Relaxed surfaces of SnO2 (P21/c)

Miller indices refer to the conventional cell with roughly a = 8.1 Å, b = 4.7 Å, c = 5.7 Å, beta = 102.6°. A slab's termination, or an adsorbate's site, needn't be the most stable one. Unless it was free, the lattice is the bulk crystal's, which may come from another functional.

A (011) slab (36 O and 18 Sn atoms), relaxed in r2SCAN+rVV10:
54
Lattice="7.4222 0 0 -1.3542 7.9686 0 0 0 24.7748" pbc="T T F"
O 0.159 0.686 7.141
O 3.962 3.861 7.606
O 0.169 5.798 7.852
O 4.865 1.234 7.965
Sn 6.723 2.101 8.186
Sn 2.995 2.275 8.191
O 1.145 3.093 8.246
O 2.574 0.349 8.587
Sn -0.688 7.379 8.622
O 4.817 6.534 8.7
Sn 3.039 7.462 8.921
O 6.243 3.735 9.262
Sn 4.421 4.645 9.434
Sn 0.679 4.735 9.465
O 2.542 5.583 9.459
O 7.251 1.001 9.793
O 3.512 2.849 10.063
O -0.145 6.371 10.43
O 4.59 0.136 10.799
O 0.935 3.564 11.18
O 4.646 5.324 11.378
O 1.947 0.852 11.672
Sn 0.067 1.743 11.662
Sn 3.735 1.752 11.75
O 5.653 2.581 11.86
O 1.965 6.058 12.381
Sn 0.097 6.954 12.387
Sn 3.808 6.954 12.387
O 5.65 7.849 12.394
O 3.317 3.358 12.915
Sn 5.234 4.187 13.025
Sn 1.48 4.196 13.113
O -0.4 5.087 13.103
O 4.324 0.615 13.397
O 0.612 2.375 13.595
O 4.38 5.803 13.975
O 0.338 7.537 14.345
O 5.457 3.09 14.712
O 1.719 4.938 14.982
O 6.427 0.356 15.316
Sn 0.868 1.204 15.31
Sn 4.549 1.294 15.341
O 2.727 2.203 15.513
Sn 4.576 6.445 15.853
O 2.798 7.373 16.075
O 6.396 5.59 16.188
Sn 0.882 6.528 16.153
O 0.402 2.846 16.529
Sn 5.974 3.664 16.584
Sn 2.247 3.838 16.589
O 4.104 4.704 16.81
O 1.379 0.141 16.923
O 5.007 2.078 17.169
O 1.388 5.253 17.634

A (111) slab (48 O and 24 Sn atoms), relaxed in r2SCAN+rVV10:
72
Lattice="7.4222 0 0 1.6314 9.2104 0 0 0 26.5826" pbc="T T F"
O 7.671 4.316 7.133
O 6.289 7.172 7.473
O 6.276 1.855 7.683
O 3.516 0.817 7.829
Sn 0.571 2.699 8.245
O 4.818 4.552 8.155
Sn 4.492 2.453 8.294
O 2.556 3.395 8.355
Sn 6.723 5.497 8.418
O 3.507 7.426 8.473
Sn 3.053 5.377 8.708
O 1.246 6.323 8.812
Sn 5.408 8.323 8.813
Sn 1.705 8.279 9.085
O 0.994 0.898 9.221
O 7.322 8.966 9.578
O 7.276 3.876 9.731
O 5.851 6.584 10.032
O 4.66 2.44 10.309
O 3.335 0.01 10.715
O 3.229 5.225 10.698
O 2.258 8.118 11.024
Sn 1.547 0.749 11.31
Sn 5.219 0.704 11.353
O 1.956 2.751 11.416
O 7.054 1.565 11.617
Sn 7.492 3.595 11.716
Sn 3.818 3.57 11.803
O 8.007 5.606 11.791
Sn 6.116 6.466 12.033
O 5.646 4.451 12.076
Sn 2.382 6.421 12.161
O 7.074 8.235 12.462
O 4.29 7.104 12.673
O 4.365 1.881 12.83
O 1.712 0.56 13.329
O 2.918 4.72 13.253
O 7.687 3.399 13.752
O 1.971 7.387 13.91
O 6.61 6.256 14.121
Sn 3.879 8.07 14.421
O 6.406 0.829 14.507
Sn 7.567 8.025 14.55
Sn 0.812 1.71 14.779
O 5.676 8.885 14.792
Sn 4.56 1.685 14.866
O 4.998 3.715 14.965
O 2.673 2.529 15.167
Sn 6.833 4.576 15.23
Sn 3.082 4.531 15.272
O 4.003 6.373 15.558
O 1.4 0.055 15.885
O 1.295 5.271 15.868
O 7.392 2.84 16.274
O 7.832 7.907 16.55
O 4.776 1.404 16.852
O 6.362 5.525 17.004
O 3.635 4.383 17.361
Sn 4.556 6.211 17.498
Sn 8.275 6.167 17.769
O 5.015 8.168 17.771
Sn 3.208 9.114 17.875
O 2.754 7.065 18.109
O 2.074 1.885 18.227
Sn 6.961 8.994 18.164
Sn 4.059 2.581 18.338
Sn 7.56 2.827 18.289
O 7.234 0.728 18.427
O 1.114 4.464 18.753
O 5.776 3.426 18.9
O 7.395 7.319 19.11
O 4.381 0.965 19.45

A (10-1) slab (24 O and 12 Sn atoms), relaxed in r2SCAN+rVV10:
36
Lattice="4.7075 0 0 0 8.8407 0 0 0 23.984" pbc="T T F"
O 3.987 2.958 7.116
O 3.254 5.926 7.139
O 3.67 0.039 7.344
Sn 4.54 4.646 7.961
Sn 2.547 7.472 8.157
Sn 4.608 1.487 8.328
O 0.956 6.207 8.796
O 1.145 3.214 8.854
O 1.319 0.165 9.019
O 3.648 4.765 9.789
O 3.438 1.747 9.978
O 3.356 7.595 10.011
Sn 2.31 3.401 10.483
Sn 0.038 6.255 10.702
Sn 2.301 0.27 10.918
O 1.207 1.922 11.457
O 1.356 4.912 11.479
O 1.032 7.745 11.685
O 3.386 3.467 12.299
O 3.561 0.449 12.527
O 3.71 6.3 12.505
Sn 4.654 2.102 13.066
Sn 2.392 4.957 13.282
Sn 4.663 7.811 13.501
O 1.084 0.624 14.006
O 1.002 3.617 13.973
O 1.294 6.447 14.195
O 3.672 2.206 14.965
O 3.499 7.998 15.129
O 3.31 5.005 15.188
Sn 2.254 0.884 15.656
Sn 0.193 3.74 15.827
Sn 2.187 6.566 16.023
O 1.316 2.332 16.64
O 0.901 5.286 16.845
O 1.633 8.254 16.868

A (21-1) slab (48 O and 24 Sn atoms), relaxed in r2SCAN+rVV10:
72
Lattice="7.4222 0 0 0.0966 10.0154 0 0 0 25.3342" pbc="T T F"
O 1.149 6.782 7.207
O 7.056 9.261 7.309
O 4.286 0.427 7.401
O 2.554 2.803 7.63
O 7.27 3.959 7.672
Sn 5.293 8.81 8.049
O 5.578 6.655 8.067
Sn 1.324 8.571 8.102
O 3.348 7.946 8.247
Sn 4.249 2.146 8.394
Sn 0.755 2.382 8.416
Sn 7.467 5.758 8.502
Sn 3.744 5.996 8.774
O 1.549 0.446 8.861
O 6.257 1.724 9.03
O 4.579 4.118 9.161
O 1.978 5.269 9.379
O 0.463 7.604 9.665
O 5.413 9.064 10.052
O 3.924 1.469 10.283
O 1.274 2.636 10.366
O 7.023 5.027 10.435
O 4.341 6.319 10.683
Sn 2.106 0.825 10.883
Sn 5.846 0.887 10.889
O 2.649 8.833 11.093
Sn 1.453 4.516 11.213
Sn 5.188 4.473 11.16
O 0.227 0.066 11.34
Sn 0.736 8.064 11.593
Sn 4.479 8.123 11.633
O 6.021 2.694 11.776
O 3.335 3.941 11.892
O 1.595 6.306 12.211
O 6.351 7.502 12.295
O 4.994 9.956 12.478
O 2.344 1.251 12.856
O 0.987 3.705 13.039
O 5.743 4.901 13.123
O 4.003 7.266 13.442
O 1.317 8.514 13.558
Sn 2.859 3.085 13.702
Sn 6.602 3.143 13.741
O 7.015 1.126 13.995
Sn 5.885 6.691 14.121
O 4.689 2.374 14.241
Sn 2.151 6.734 14.174
Sn 1.395 0.304 14.445
Sn 5.136 0.367 14.451
O 2.998 4.888 14.651
O 0.316 6.18 14.9
O 6.064 8.571 14.968
O 3.415 9.738 15.051
O 1.926 2.143 15.282
O 6.875 3.603 15.669
O 5.36 5.939 15.955
O 2.759 7.089 16.174
O 1.081 9.483 16.304
O 5.693 0.746 16.473
Sn 3.594 5.211 16.56
Sn 7.294 5.449 16.832
Sn 6.583 8.825 16.918
Sn 3.089 9.061 16.94
O 3.99 3.261 17.087
Sn 6.014 2.636 17.232
Sn 2.045 2.397 17.286
O 1.76 4.552 17.268
O 7.491 7.249 17.662
O 4.784 8.404 17.704
O 2.956 0.765 17.933
O 0.282 1.946 18.025
O 6.189 4.425 18.127
